Relaxed crystal structures

Ti3Mn3GeSi2 (P-62m), relaxed in r2SCAN:
{"group": "P-62m", "cell": {"a": 6.541, "c": 3.567}, "sites": [["Ti", "3g", 0.584, 0, 0.5], ["Mn", "3f", 0.2583, 0, 0], ["Si", "2c", "1/3", "2/3", 0], ["Ge", "1b", 0, 0, 0.5]]}

Ti3Mn3GeSi2 (P-62m), relaxed in PBEsol:
{"group": "P-62m", "cell": {"a": 6.497, "c": 3.188}, "sites": [["Ti", "3g", 0.5922, 0, 0.5], ["Mn", "3f", 0.2645, 0, 0], ["Si", "2c", "1/3", "2/3", 0], ["Ge", "1b", 0, 0, 0.5]]}

TiFeGe (P-62m), relaxed in r2SCAN:
{"group": "P-62m", "cell": {"a": 6.541, "c": 3.421}, "sites": [["Ti", "3g", 0.5922, 0, 0.5], ["Fe", "3f", 0.2562, 0, 0], ["Ge", "2c", "1/3", "2/3", 0], ["Ge", "1b", 0, 0, 0.5]]}

Ti3Mn3Si2As (P-62m), relaxed in r2SCAN:
{"group": "P-62m", "cell": {"a": 6.524, "c": 3.587}, "sites": [["Ti", "3g", 0.5872, 0, 0.5], ["Mn", "3f", 0.2605, 0, 0], ["Si", "2c", "1/3", "2/3", 0], ["As", "1b", 0, 0, 0.5]]}

Ti3Mn3GeSi2 (P-6), relaxed in r2SCAN:
{"group": "P-6", "cell": {"a": 6.498, "c": 3.583}, "sites": [["Ti", "3k", 0.5899, 0.0044, 0.5], ["Mn", "3j", 0.2502, 0.005, 0], ["Ge", "1c", "1/3", "2/3", 0], ["Si", "1e", "2/3", "1/3", 0], ["Si", "1b", 0, 0, 0.5]]}

Ti3Mn3GeSi2 (Pnma), relaxed in r2SCAN:
{"group": "Pnma", "cell": {"a": 6.228, "b": 11.138, "c": 7.509}, "sites": [["Ti", "4c", 0.03, 0.25, 0.1803], ["Ti", "8d", 0.0332, 0.5803, 0.1766], ["Mn", "4c", 0.1471, 0.25, 0.5545], ["Mn", "8d", 0.1441, 0.5805, 0.5612], ["Ge", "4c", 0.2566, 0.25, 0.8697], ["Si", "8d", 0.2591, 0.5834, 0.8681]]}
